Relaxed structures: Pnma LaRhO3(100) on Pnma LaGaO3(100)

1 cell of LaRhO3(100) on 1 of LaGaO3(100), with [001] along [001]; the film is strained by −0.1% and −1.4% in the plane and +0.9% along its normal. The learned potential PET-MAD placed the film on the substrate, for up to three pairs of terminations. DFT then relaxed up to 6 Å on each side of the interface, with the rest of the substrate held and the rest of the film rigid, and the same atoms of each slab alone.

The interface (14 Ga, 30 La, 90 O and 16 Rh atoms), relaxed in r2SCAN+rVV10:
150
Lattice="5.5103 0 0 0 7.7711 0 0 0 56" pbc="T T F"
O 1.032 3.967 7.279
O 1.028 7.688 7.279
La 0.16 1.944 8.126
O 3.164 5.83 8.131
O 2.596 1.939 8.307
Ga 2.615 3.963 8.321
La 0.061 5.83 8.342
Ga 2.613 7.696 8.32
O 4.293 0.219 9.381
O 4.291 3.667 9.377
O 1.589 4.148 9.914
O 1.587 7.505 9.913
La 2.841 1.942 10.835
O 0.347 1.943 10.977
Ga 5.508 3.898 10.995
O 5.153 5.828 10.985
Ga 5.508 7.759 10.995
La 2.749 5.828 11.189
O 4.005 0.286 12.24
O 4.006 3.598 12.239
O 1.233 4.173 12.541
O 1.233 7.484 12.541
La 5.482 1.943 13.645
O 3.137 5.828 13.717
Ga 2.755 0 13.767
O 2.374 1.943 13.817
Ga 2.755 3.886 13.767
La 0.028 5.828 13.889
O 4.277 0.287 14.993
O 4.277 3.599 14.993
O 1.522 4.173 15.286
O 1.522 7.484 15.286
La 2.784 1.943 16.391
Ga 0 0 16.512
Ga 0 3.886 16.512
O 5.129 5.828 16.463
O 0.382 1.943 16.562
La 2.727 5.828 16.634
O 3.988 0.287 17.738
O 3.988 3.599 17.738
O 1.233 4.173 18.032
O 1.233 7.484 18.032
La 5.482 1.943 19.136
O 3.137 5.828 19.208
Ga 2.755 0 19.258
O 2.374 1.943 19.308
Ga 2.755 3.886 19.258
La 0.028 5.828 19.38
O 4.269 0.278 20.485
O 4.269 3.608 20.485
O 1.518 4.164 20.773
O 1.518 7.493 20.772
La 2.783 1.942 21.875
O 5.147 5.828 21.942
O 0.364 1.942 22.03
Ga 0 3.893 21.999
Ga 0 7.763 21.999
La 2.732 5.828 22.109
O 3.99 0.276 23.217
O 3.989 3.61 23.216
O 1.229 4.155 23.529
O 1.231 7.502 23.529
La 5.504 1.943 24.576
O 3.126 5.828 24.648
Ga 2.762 3.909 24.729
Ga 2.762 7.747 24.729
O 2.4 1.942 24.76
La 0.03 5.828 24.917
O 4.323 0.321 25.918
O 4.324 3.564 25.919
O 1.583 4.202 26.315
O 1.582 7.454 26.313
La 2.813 1.943 27.263
O 4.96 5.828 27.331
O 0.508 1.942 27.628
Rh 5.489 3.901 27.565
Rh 5.489 7.755 27.564
La 2.643 5.828 27.815
O 3.82 0.365 28.714
O 3.821 3.519 28.715
O 1.093 4.278 29.254
O 1.092 7.376 29.253
La 5.42 1.941 30.059
O 3.311 5.828 30.202
Rh 2.756 3.895 30.423
Rh 2.755 7.761 30.421
O 2.196 1.942 30.55
La 0.087 5.827 30.771
O 4.434 0.379 31.576
O 4.437 3.506 31.575
O 1.681 4.256 32.148
O 1.67 7.393 32.138
La 2.834 1.943 32.94
O 4.949 5.829 33.143
Rh 5.502 0.001 33.301
Rh 5.503 3.886 33.3
O 0.545 1.943 33.458
La 2.661 5.829 33.66
O 3.821 0.376 34.457
O 3.821 3.507 34.46
O 1.062 4.261 35.031
O 1.069 7.392 35.025
La 5.417 1.943 35.826
O 3.301 5.828 36.028
Rh 2.749 0 36.188
Rh 2.746 3.887 36.184
O 2.195 1.943 36.343
La 0.079 5.829 36.547
O 4.433 0.373 37.341
O 4.428 3.509 37.346
O 1.681 4.256 37.919
O 1.67 7.393 37.91
La 2.834 1.943 38.711
O 4.949 5.829 38.915
Rh 5.502 0.001 39.073
Rh 5.503 3.886 39.071
O 0.545 1.943 39.23
La 2.661 5.829 39.432
O 3.821 0.376 40.229
O 3.821 3.507 40.232
O 1.062 4.261 40.803
O 1.069 7.392 40.797
La 5.417 1.943 41.598
O 3.301 5.828 41.8
Rh 2.749 0 41.96
Rh 2.746 3.887 41.956
O 2.195 1.943 42.114
La 0.079 5.829 42.319
O 4.433 0.373 43.113
O 4.428 3.509 43.117
O 1.66 4.25 43.679
O 1.656 7.407 43.677
La 2.792 1.944 44.451
O 4.943 5.828 44.687
Rh 5.502 0 44.886
Rh 5.503 3.883 44.885
O 0.535 1.943 45.136
La 2.605 5.829 45.214
O 3.768 0.323 45.884
O 3.767 3.566 45.884
O 1.08 4.25 46.606
O 1.083 7.399 46.603
La 5.46 1.943 47.535
O 3.254 5.826 47.574
Rh 2.897 0.084 47.662
Rh 2.895 3.795 47.662
O 2.346 1.94 47.942
La 5.475 5.828 48.102
O 4.551 0.151 48.725
O 4.55 3.735 48.723

The strained slab of Pnma LaRhO3(100) alone (16 La, 48 O and 16 Rh atoms), relaxed in r2SCAN+rVV10:
80
Lattice="5.5103 0 0 0 7.7711 0 0 0 35.84" pbc="T T F"
O 1.868 4.032 6.826
O 1.869 7.623 6.825
La 2.842 1.942 7.413
O 5.14 5.827 7.624
Rh 0.214 3.965 7.886
Rh 0.213 7.69 7.884
O 0.652 1.942 8.046
La 2.773 5.828 8.035
O 3.868 0.375 8.971
O 3.868 3.509 8.972
O 1.035 4.218 9.661
O 1.035 7.435 9.658
La 5.387 1.94 10.348
O 3.289 5.827 10.443
Rh 2.754 0.002 10.672
Rh 2.755 3.881 10.673
O 2.204 1.942 10.872
La 0.042 5.827 11.098
O 4.412 0.361 11.878
O 4.415 3.522 11.876
O 1.683 4.256 12.439
O 1.672 7.392 12.43
La 2.836 1.943 13.231
O 4.952 5.828 13.434
Rh 5.505 0 13.592
Rh 5.505 3.886 13.591
O 0.548 1.943 13.749
La 2.663 5.829 13.951
O 3.823 0.376 14.748
O 3.824 3.506 14.751
O 1.064 4.26 15.322
O 1.072 7.391 15.316
La 5.419 1.943 16.118
O 3.304 5.828 16.32
Rh 2.752 0 16.479
Rh 2.749 3.886 16.475
O 2.197 1.942 16.634
La 0.082 5.828 16.838
O 4.435 0.373 17.632
O 4.43 3.509 17.637
O 1.683 4.256 18.21
O 1.672 7.392 18.201
La 2.836 1.943 19.002
O 4.952 5.828 19.206
Rh 5.505 0 19.364
Rh 5.505 3.886 19.363
O 0.548 1.943 19.521
La 2.663 5.829 19.723
O 3.823 0.376 20.52
O 3.824 3.506 20.523
O 1.064 4.26 21.094
O 1.072 7.391 21.088
La 5.419 1.943 21.889
O 3.304 5.828 22.091
Rh 2.749 3.886 22.247
Rh 2.752 0 22.251
O 2.197 1.942 22.406
La 0.082 5.828 22.61
O 4.435 0.373 23.404
O 4.43 3.509 23.409
O 1.662 4.25 23.971
O 1.659 7.407 23.968
La 2.794 1.944 24.743
O 4.946 5.828 24.978
Rh 5.504 0 25.177
Rh 5.505 3.883 25.177
O 0.537 1.942 25.427
La 2.607 5.828 25.505
O 3.771 0.323 26.175
O 3.77 3.565 26.175
O 1.083 4.249 26.897
O 1.085 7.399 26.895
La 5.462 1.943 27.826
O 3.256 5.826 27.865
Rh 2.899 0.084 27.953
Rh 2.898 3.794 27.953
O 2.348 1.94 28.233
La 5.477 5.828 28.393
O 4.553 0.151 29.016
O 4.552 3.734 29.014

The interface (14 Ga, 30 La, 90 O and 16 Rh atoms), relaxed in r2SCAN+rVV10:
150
Lattice="5.5103 0 0 0 7.7711 0 0 0 56" pbc="T T F"
O 1.026 3.901 7.301
O 4.745 7.749 7.255
O 2.537 1.768 8.208
O 2.949 5.832 8.247
Ga 3.117 7.728 8.237
La 0.128 1.846 8.283
Ga 2.582 3.889 8.32
La 0.034 5.755 8.337
O 4.255 3.638 9.266
O 1.3 7.517 9.637
O 4.018 0.18 9.859
O 1.591 4.049 9.949
La 2.779 1.924 10.943
O 0.307 1.94 11.034
O 5.134 5.769 10.98
Ga 0.008 3.883 11.063
La 2.716 5.895 11.096
Ga 5.49 7.729 11.052
O 3.98 3.593 12.235
O 4.046 0.281 12.383
O 1.233 4.173 12.563
O 1.233 7.484 12.563
La 5.482 1.943 13.667
O 3.137 5.828 13.739
Ga 2.755 0 13.789
O 2.374 1.943 13.838
Ga 2.755 3.886 13.789
La 0.028 5.828 13.911
O 4.277 0.287 15.015
O 4.277 3.599 15.015
O 1.522 4.173 15.308
O 1.522 7.484 15.308
La 2.784 1.943 16.412
Ga 0 0 16.534
Ga 0 3.886 16.534
O 5.129 5.828 16.484
O 0.382 1.943 16.584
La 2.727 5.828 16.656
O 3.988 0.287 17.76
O 3.988 3.599 17.76
O 1.233 4.173 18.053
O 1.233 7.484 18.053
La 5.482 1.943 19.158
O 3.137 5.828 19.23
Ga 2.755 0 19.28
O 2.374 1.943 19.329
Ga 2.755 3.886 19.28
La 0.028 5.828 19.401
O 4.268 0.278 20.508
O 4.268 3.608 20.507
O 1.518 4.165 20.793
O 1.517 7.491 20.793
La 2.784 1.942 21.898
Ga 0.001 3.893 22.021
O 5.147 5.828 21.965
Ga 0.002 7.763 22.021
O 0.367 1.942 22.051
La 2.733 5.828 22.131
O 3.994 0.278 23.241
O 3.992 3.607 23.239
O 1.236 7.502 23.549
O 1.233 4.155 23.55
La 5.507 1.943 24.597
O 3.13 5.828 24.669
O 2.402 1.942 24.783
Ga 2.765 3.909 24.752
Ga 2.766 7.747 24.752
La 0.034 5.83 24.939
O 4.328 0.321 25.941
O 4.327 3.563 25.942
O 1.585 4.203 26.336
O 1.586 7.453 26.335
La 2.817 1.942 27.286
O 4.963 5.828 27.353
Rh 5.492 3.901 27.588
Rh 5.493 7.755 27.587
O 0.512 1.942 27.653
La 2.647 5.827 27.838
O 3.824 0.365 28.737
O 3.824 3.519 28.738
O 1.096 4.278 29.278
O 1.097 7.375 29.275
La 5.425 1.942 30.082
O 3.315 5.828 30.226
Rh 2.76 3.895 30.446
Rh 2.759 7.761 30.445
O 2.2 1.942 30.574
La 0.092 5.827 30.795
O 4.439 0.379 31.599
O 4.441 3.506 31.598
O 1.685 4.256 32.171
O 1.674 7.393 32.162
La 2.838 1.943 32.963
O 4.954 5.829 33.167
Rh 5.507 0.001 33.325
Rh 5.507 3.886 33.323
O 0.55 1.943 33.481
La 2.665 5.829 33.684
O 3.825 0.376 34.48
O 3.825 3.507 34.483
O 1.074 7.392 35.049
O 1.066 4.261 35.054
La 5.421 1.943 35.85
O 3.306 5.828 36.052
Rh 2.753 0 36.211
Rh 2.75 3.887 36.207
O 2.199 1.943 36.366
La 0.083 5.829 36.57
O 4.437 0.373 37.365
O 4.432 3.509 37.369
O 1.685 4.256 37.943
O 1.674 7.393 37.934
La 2.838 1.943 38.735
O 4.954 5.829 38.938
Rh 5.507 0.001 39.096
Rh 5.507 3.886 39.095
O 0.55 1.943 39.253
La 2.665 5.829 39.455
O 3.825 0.376 40.252
O 3.825 3.507 40.255
O 1.066 4.261 40.826
O 1.074 7.392 40.82
La 5.421 1.943 41.622
O 3.306 5.828 41.823
Rh 2.753 0 41.983
Rh 2.75 3.887 41.979
O 2.199 1.943 42.138
La 0.083 5.829 42.342
O 4.437 0.373 43.136
O 4.432 3.509 43.141
O 1.664 4.25 43.703
O 1.661 7.407 43.7
La 2.796 1.944 44.475
O 4.947 5.828 44.71
Rh 5.506 0 44.91
Rh 5.507 3.883 44.909
O 0.539 1.943 45.159
La 2.609 5.829 45.237
O 3.772 0.323 45.907
O 3.772 3.566 45.907
O 1.085 4.25 46.629
O 1.087 7.399 46.627
La 5.464 1.943 47.558
O 3.258 5.826 47.597
Rh 2.901 0.084 47.685
Rh 2.9 3.795 47.685
O 2.35 1.94 47.965
La 5.479 5.828 48.125
O 4.555 0.151 48.748
O 4.554 3.735 48.747

The interface (14 Ga, 30 La, 90 O and 16 Rh atoms), relaxed in r2SCAN+rVV10:
150
Lattice="5.5103 0 0 0 7.7711 0 0 0 56" pbc="T T F"
O 4.745 7.749 7.239
O 1.026 3.901 7.285
O 2.537 1.768 8.192
O 2.949 5.832 8.231
Ga 3.117 7.728 8.221
La 0.128 1.846 8.267
Ga 2.582 3.889 8.305
La 0.034 5.755 8.321
O 4.255 3.638 9.25
O 1.3 7.517 9.621
O 4.018 0.18 9.843
O 1.591 4.049 9.933
La 2.779 1.924 10.927
O 0.307 1.94 11.018
Ga 0.008 3.883 11.047
O 5.134 5.769 10.964
Ga 5.49 7.729 11.036
La 2.716 5.895 11.08
O 3.98 3.593 12.219
O 4.046 0.281 12.367
O 1.233 4.173 12.547
O 1.233 7.484 12.547
La 5.482 1.943 13.651
O 3.137 5.828 13.723
Ga 2.755 0 13.773
O 2.374 1.943 13.823
Ga 2.755 3.886 13.773
La 0.028 5.828 13.895
O 4.277 0.287 14.999
O 4.277 3.599 14.999
O 1.522 4.173 15.292
O 1.522 7.484 15.292
La 2.784 1.943 16.396
Ga 0 0 16.518
Ga 0 3.886 16.518
O 5.129 5.828 16.469
O 0.382 1.943 16.568
La 2.727 5.828 16.64
O 3.988 0.287 17.744
O 3.988 3.599 17.744
O 1.233 4.173 18.038
O 1.233 7.484 18.038
La 5.482 1.943 19.142
O 3.137 5.828 19.214
Ga 2.755 0 19.264
O 2.374 1.943 19.313
Ga 2.755 3.886 19.264
La 0.028 5.828 19.386
O 4.268 0.278 20.492
O 4.269 3.608 20.49
O 1.518 4.165 20.778
O 1.518 7.492 20.777
La 2.784 1.943 21.882
O 5.147 5.828 21.948
O 0.367 1.943 22.036
Ga 0.001 3.893 22.005
Ga 0.001 7.764 22.005
La 2.733 5.829 22.115
O 3.992 0.277 23.224
O 3.992 3.609 23.224
O 1.232 4.156 23.534
O 1.234 7.502 23.533
La 5.506 1.943 24.582
Ga 2.764 3.909 24.735
O 3.129 5.829 24.653
Ga 2.764 7.748 24.736
O 2.401 1.943 24.766
La 0.032 5.829 24.923
O 4.325 0.322 25.925
O 4.326 3.565 25.925
O 1.585 4.203 26.321
O 1.584 7.454 26.319
La 2.815 1.944 27.27
O 4.962 5.829 27.337
O 0.511 1.943 27.636
Rh 5.491 3.902 27.572
Rh 5.491 7.756 27.571
La 2.646 5.829 27.821
O 3.823 0.367 28.721
O 3.823 3.521 28.721
O 1.095 4.279 29.261
O 1.096 7.376 29.259
La 5.424 1.944 30.065
O 3.314 5.83 30.209
Rh 2.759 3.897 30.429
Rh 2.758 7.762 30.428
O 2.2 1.944 30.557
La 0.091 5.829 30.778
O 4.438 0.381 31.583
O 4.44 3.508 31.581
O 1.673 7.394 32.145
O 1.684 4.258 32.154
La 2.837 1.945 32.946
O 4.953 5.83 33.15
Rh 5.506 0.002 33.308
Rh 5.506 3.888 33.306
O 0.549 1.945 33.465
La 2.664 5.831 33.667
O 3.824 0.378 34.464
O 3.825 3.509 34.467
O 1.065 4.263 35.038
O 1.073 7.394 35.032
La 5.42 1.945 35.833
O 3.305 5.83 36.035
Rh 2.753 0.002 36.195
Rh 2.75 3.889 36.191
O 2.198 1.945 36.35
La 0.083 5.83 36.554
O 4.436 0.375 37.348
O 4.431 3.511 37.353
O 1.684 4.258 37.926
O 1.673 7.394 37.917
La 2.837 1.945 38.718
O 4.953 5.83 38.922
Rh 5.506 0.002 39.08
Rh 5.506 3.888 39.078
O 0.549 1.945 39.236
La 2.664 5.831 39.439
O 3.824 0.378 40.235
O 3.825 3.509 40.239
O 1.065 4.263 40.809
O 1.073 7.394 40.804
La 5.42 1.945 41.605
O 3.305 5.83 41.807
Rh 2.753 0.002 41.967
Rh 2.75 3.889 41.962
O 2.198 1.945 42.121
La 0.083 5.83 42.325
O 4.436 0.375 43.12
O 4.431 3.511 43.124
O 1.674 4.215 43.694
O 1.666 7.402 43.663
La 2.862 1.905 44.512
O 4.977 5.854 44.694
Rh 0.012 0.053 44.846
Rh 0.013 3.881 44.893
La 2.685 5.776 45.133
O 0.59 1.963 45.18
O 3.776 3.598 45.909
O 4.006 0.523 46.192
O 1.182 7.197 46.305
O 1.047 4.233 46.647
Rh 2.418 0.223 47.593
La 5.423 2.061 47.632
O 3.085 5.985 47.611
Rh 2.866 3.942 47.661
La 5.4 5.942 47.958
O 2.492 2.062 48.07
O 4.521 3.875 48.749
O 0.765 0.148 48.765

The strained slab of Pnma LaRhO3(100) alone (16 La, 48 O and 16 Rh atoms), relaxed in r2SCAN+rVV10:
80
Lattice="5.5103 0 0 0 7.7711 0 0 0 35.84" pbc="T T F"
O 1.8 3.969 6.798
O 3.552 7.667 6.788
O 5.271 5.74 7.435
La 2.695 1.895 7.574
Rh 0.143 3.882 7.893
La 2.691 5.771 7.936
O 0.406 1.813 7.995
Rh 5.204 7.562 7.963
O 3.83 3.562 8.932
O 3.934 0.574 9.244
O 1.229 7.264 9.397
O 1.032 4.172 9.641
La 5.459 1.992 10.425
O 3.344 5.816 10.388
Rh 2.776 3.894 10.67
Rh 2.775 7.727 10.71
O 2.239 1.923 10.867
La 0.113 5.875 11.048
O 4.434 0.366 11.888
O 4.424 3.552 11.871
O 1.687 4.258 12.438
O 1.677 7.395 12.429
La 2.841 1.945 13.23
O 4.956 5.831 13.434
Rh 5.509 0.003 13.592
Rh 5.51 3.888 13.59
O 0.552 1.945 13.748
La 2.668 5.831 13.95
O 3.828 0.379 14.747
O 3.828 3.509 14.75
O 1.069 4.263 15.321
O 1.076 7.394 15.316
La 5.423 1.946 16.117
O 3.308 5.831 16.319
Rh 2.756 0.002 16.478
Rh 2.753 3.889 16.474
O 2.201 1.945 16.633
La 0.086 5.831 16.837
O 4.439 0.376 17.632
O 4.434 3.511 17.636
O 1.687 4.258 18.21
O 1.677 7.395 18.2
La 2.841 1.945 19.002
O 4.956 5.831 19.205
Rh 5.509 0.003 19.363
Rh 5.51 3.888 19.362
O 0.552 1.945 19.52
La 2.668 5.831 19.722
O 3.828 0.379 20.519
O 3.828 3.509 20.522
O 1.069 4.263 21.093
O 1.076 7.394 21.087
La 5.423 1.946 21.889
O 3.308 5.831 22.09
Rh 2.756 0.002 22.25
Rh 2.753 3.889 22.246
O 2.201 1.945 22.405
La 0.086 5.831 22.609
O 4.439 0.376 23.403
O 4.434 3.511 23.408
O 1.669 7.402 23.946
O 1.677 4.216 23.977
La 2.866 1.905 24.796
O 4.98 5.855 24.977
Rh 0.016 0.053 25.13
Rh 0.016 3.882 25.176
La 2.689 5.777 25.417
O 0.594 1.964 25.463
O 3.779 3.599 26.193
O 4.01 0.523 26.476
O 1.185 7.197 26.588
O 1.051 4.234 26.93
Rh 2.422 0.223 27.877
La 5.426 2.061 27.916
Rh 2.87 3.942 27.944
O 3.088 5.986 27.894
La 5.403 5.942 28.242
O 2.495 2.062 28.353
O 0.768 0.148 29.049
O 4.524 3.875 29.032
